Relaxed structures: Cmcm CaAg(010) on Ibam Ba2ZnAs2(010)

7 cells of CaAg(010) on 3 of Ba2ZnAs2(010), with [20-1] along [101]; the film is strained by +3.0% and +0.3% in the plane and −1.4% along its normal. The learned potential PET-MAD placed the film on the substrate, for up to three pairs of terminations. DFT then relaxed up to 6 Å on each side of the interface, with the rest of the substrate held and the rest of the film rigid, and the same atoms of each slab alone.

The interface (42 Ag, 48 As, 48 Ba, 42 Ca and 24 Zn atoms), relaxed in r2SCAN+rVV10:
204
Lattice="6.543 6.8807 0 -13.0859 6.8807 0 0 0 53.76" pbc="T T F"
Ba -6.545 5.43 6.645
Ba -0.002 5.43 6.645
Ba -9.814 8.343 6.647
Ba -3.271 8.343 6.647
Ba 3.272 8.343 6.647
Ba -6.545 12.31 6.645
As 0 2.061 7.096
As -3.276 4.833 7.096
As 3.267 4.833 7.096
As -6.543 8.942 7.096
As 0 8.942 7.096
As -3.276 11.714 7.096
Zn -4.904 3.448 8.542
Zn -1.635 3.45 8.543
Zn 1.639 3.448 8.542
Zn -8.178 10.33 8.543
Zn -4.904 10.329 8.542
Zn -1.635 10.33 8.543
As -3.271 2.05 9.927
As -6.543 4.838 9.929
As 0 4.838 9.929
As -9.814 8.931 9.927
As -3.271 8.931 9.927
As -6.543 11.719 9.929
Ba 0 1.338 10.384
Ba -9.816 5.554 10.386
Ba -3.273 5.554 10.386
Ba 3.27 5.554 10.386
Ba -6.543 8.219 10.384
Ba 0 8.219 10.384
Ba -3.272 2.097 13.331
Ba -6.543 4.784 13.331
Ba 0 4.784 13.331
Ba -9.814 8.978 13.331
Ba -3.271 8.978 13.331
Ba -6.543 11.664 13.331
As 0 1.385 13.754
As -9.814 5.495 13.754
As -3.271 5.495 13.754
As 3.272 5.495 13.754
As -6.543 8.266 13.754
As 0 8.266 13.754
Zn -11.45 6.881 15.2
Zn -8.179 6.881 15.2
Zn -4.907 6.881 15.2
Zn -1.636 6.881 15.2
Zn 1.636 6.881 15.2
Zn 4.907 6.881 15.2
As -6.543 5.495 16.645
As 0 5.495 16.645
As -9.814 8.266 16.645
As -3.271 8.266 16.645
As 3.272 8.266 16.645
As -6.543 12.376 16.645
Ba 0 2.097 17.068
Ba -3.271 4.784 17.068
Ba 3.272 4.784 17.068
Ba -6.543 8.978 17.068
Ba 0 8.978 17.068
Ba -3.271 11.664 17.068
Ba -6.543 5.537 20.049
Ba 0 5.538 20.049
Ba -9.814 8.224 20.049
Ba -3.272 8.224 20.049
Ba 3.272 8.224 20.049
Ba -6.543 12.418 20.049
As 0 2.055 20.472
As -3.271 4.826 20.472
As 3.272 4.826 20.472
As -6.543 8.936 20.472
As 0 8.936 20.472
As -3.271 11.706 20.472
Zn -4.907 3.44 21.918
Zn -1.636 3.44 21.918
Zn 1.636 3.44 21.918
Zn -8.179 10.321 21.918
Zn -4.907 10.321 21.918
Zn -1.636 10.321 21.918
As -3.271 2.055 23.363
As -6.543 4.826 23.363
As 0 4.826 23.363
As -9.814 8.936 23.363
As -3.271 8.936 23.363
As -6.543 11.706 23.363
Ba 0 1.343 23.787
Ba -9.814 5.537 23.787
Ba -3.271 5.537 23.787
Ba 3.272 5.537 23.787
Ba -6.543 8.224 23.787
Ba 0 8.224 23.787
Ba -6.55 4.801 26.742
Ba 0.028 4.827 26.728
Ba -3.306 8.937 26.718
Ba -3.27 2.09 26.754
Ba -9.792 8.949 26.767
Ba -6.575 11.684 26.769
As 0.01 1.409 27.186
As -9.833 5.482 27.182
As -3.255 5.486 27.166
As 3.263 5.524 27.172
As -6.554 8.249 27.179
As -0.022 8.29 27.179
Zn -4.911 6.828 28.635
Zn -11.458 6.877 28.642
Zn -1.642 6.879 28.604
Zn -8.173 6.86 28.67
Zn 4.892 6.9 28.66
Zn 1.624 6.952 28.655
As -6.499 5.48 30.111
As 0.031 5.548 30.088
As -3.322 8.235 30.059
As -9.752 8.163 30.202
As 3.235 8.271 30.155
As -6.616 12.457 30.169
Ba 0.106 2.174 30.326
Ba -3.39 11.547 30.3
Ba -3.114 4.7 30.389
Ba 3.215 4.799 30.39
Ba -6.524 8.943 30.443
Ba -0.199 9.1 30.367
Ca -5.245 5.489 33.002
Ca -9.206 6.639 33.034
Ca 5.649 6.966 32.965
Ca 1.833 8.144 32.965
Ca 0.155 4.643 33.06
Ca -3.565 8.957 33.074
Ca -8.403 10.2 33.419
Ag -5.486 11.437 33.649
Ag 1.84 2.058 33.704
Ag -2.66 3.378 33.651
Ag -0.919 10.494 33.662
Ag -2.043 6.465 33.831
Ag 2.947 5.64 33.982
Ag -6.497 7.995 33.963
Ag -0.498 2.353 35.224
Ag -3.157 11.241 35.242
Ag -5.082 3.34 35.269
Ag 0.565 6.422 35.405
Ag -4.229 7.177 35.476
Ag -7.781 12.216 35.511
Ag -8.888 8.244 35.553
Ca -11.629 6.793 36.092
Ca -1.326 8.718 36.123
Ca -7.031 5.769 36.207
Ca 3.411 7.811 36.206
Ca -5.897 9.796 36.249
Ca 2.262 3.796 36.251
Ca -2.29 4.798 36.259
Ca -0.41 2.362 38.594
Ca -5.084 3.345 38.594
Ca 0.525 6.294 38.594
Ca -4.149 7.277 38.594
Ca -8.823 8.259 38.594
Ca -3.214 11.208 38.594
Ca -7.888 12.191 38.594
Ag 2.395 3.84 39.359
Ag -2.279 4.822 39.359
Ag -6.952 5.805 39.359
Ag -11.626 6.788 39.359
Ag 3.33 7.771 39.359
Ag -1.344 8.754 39.359
Ag -6.017 9.737 39.359
Ag 0.057 4.328 40.971
Ag -4.617 5.311 40.971
Ag -9.29 6.294 40.971
Ag 5.665 7.277 40.971
Ag 0.991 8.26 40.971
Ag -3.682 9.243 40.971
Ag -8.356 10.226 40.971
Ca -2.748 2.853 41.736
Ca 2.86 5.801 41.736
Ca -1.814 6.784 41.736
Ca -6.487 7.767 41.736
Ca -11.161 8.75 41.736
Ca -0.879 10.716 41.736
Ca -5.552 11.699 41.736
Ca 0.057 4.324 44.124
Ca -4.616 5.307 44.124
Ca -9.29 6.29 44.124
Ca 5.666 7.273 44.124
Ca 0.992 8.256 44.124
Ca -3.682 9.239 44.124
Ca -8.355 10.222 44.124
Ag -2.742 2.856 44.875
Ag 2.866 5.805 44.875
Ag -1.807 6.788 44.875
Ag -6.481 7.771 44.875
Ag -11.154 8.754 44.875
Ag -0.872 10.72 44.875
Ag -5.546 11.703 44.875
Ag -0.405 2.361 46.457
Ag -5.079 3.344 46.457
Ag 0.529 6.293 46.457
Ag -4.144 7.276 46.457
Ag -8.818 8.259 46.457
Ag -3.209 11.207 46.457
Ag -7.883 12.191 46.457
Ca 2.397 3.834 47.211
Ca -2.276 4.817 47.211
Ca -6.95 5.8 47.211
Ca -11.623 6.783 47.211
Ca 3.332 7.766 47.211
Ca -1.341 8.749 47.211
Ca -6.015 9.732 47.211

The strained slab of Cmcm CaAg(010) alone (42 Ag and 42 Ca atoms), relaxed in r2SCAN+rVV10:
84
Lattice="6.543 6.8807 0 -13.0859 6.8807 0 0 0 28" pbc="T T F"
Ca 0.058 4.334 6.95
Ca -4.616 5.317 6.95
Ca -9.289 6.3 6.95
Ca 5.666 7.283 6.95
Ca 0.992 8.266 6.95
Ca -3.681 9.249 6.95
Ca -8.355 10.232 6.95
Ag -2.746 2.86 7.69
Ag 2.862 5.809 7.69
Ag -1.811 6.792 7.69
Ag -6.485 7.775 7.69
Ag -11.159 8.758 7.69
Ag -0.877 10.724 7.69
Ag -5.55 11.707 7.69
Ag -0.409 2.369 9.258
Ag -5.083 3.352 9.258
Ag 0.525 6.301 9.258
Ag -4.148 7.284 9.258
Ag -8.822 8.267 9.258
Ag -3.213 11.215 9.258
Ag -7.887 12.198 9.258
Ca 2.394 3.842 10.043
Ca -2.279 4.825 10.043
Ca -6.953 5.808 10.043
Ca -11.627 6.791 10.043
Ca 3.329 7.774 10.043
Ca -1.345 8.757 10.043
Ca -6.018 9.74 10.043
Ca -0.411 2.367 12.429
Ca -5.084 3.35 12.429
Ca 0.524 6.299 12.429
Ca -4.15 7.282 12.429
Ca -8.823 8.265 12.429
Ca -3.215 11.214 12.429
Ca -7.888 12.197 12.429
Ag 2.394 3.845 13.195
Ag -2.279 4.828 13.195
Ag -6.953 5.811 13.195
Ag -11.626 6.794 13.195
Ag 3.329 7.777 13.195
Ag -1.344 8.76 13.195
Ag -6.018 9.742 13.195
Ag 0.056 4.333 14.807
Ag -4.618 5.316 14.807
Ag -9.291 6.299 14.807
Ag 5.664 7.282 14.807
Ag 0.991 8.265 14.807
Ag -3.683 9.248 14.807
Ag -8.356 10.231 14.807
Ca -2.749 2.858 15.572
Ca 2.859 5.807 15.572
Ca -1.814 6.79 15.572
Ca -6.488 7.773 15.572
Ca -11.161 8.755 15.572
Ca -0.88 10.721 15.572
Ca -5.553 11.704 15.572
Ca 0.057 4.329 17.96
Ca -4.617 5.312 17.96
Ca -9.29 6.295 17.96
Ca 5.665 7.278 17.96
Ca 0.991 8.261 17.96
Ca -3.682 9.244 17.96
Ca -8.356 10.227 17.96
Ag -2.743 2.862 18.71
Ag 2.866 5.811 18.71
Ag -1.808 6.793 18.71
Ag -6.481 7.776 18.71
Ag -11.155 8.759 18.71
Ag -0.873 10.725 18.71
Ag -5.547 11.708 18.71
Ag -0.406 2.366 20.293
Ag -5.08 3.349 20.293
Ag 0.529 6.298 20.293
Ag -4.145 7.281 20.293
Ag -8.818 8.264 20.293
Ag -3.21 11.213 20.293
Ag -7.884 12.196 20.293
Ca 2.397 3.84 21.046
Ca -2.277 4.822 21.046
Ca -6.95 5.805 21.046
Ca -11.624 6.788 21.046
Ca 3.331 7.771 21.046
Ca -1.342 8.754 21.046
Ca -6.016 9.737 21.046
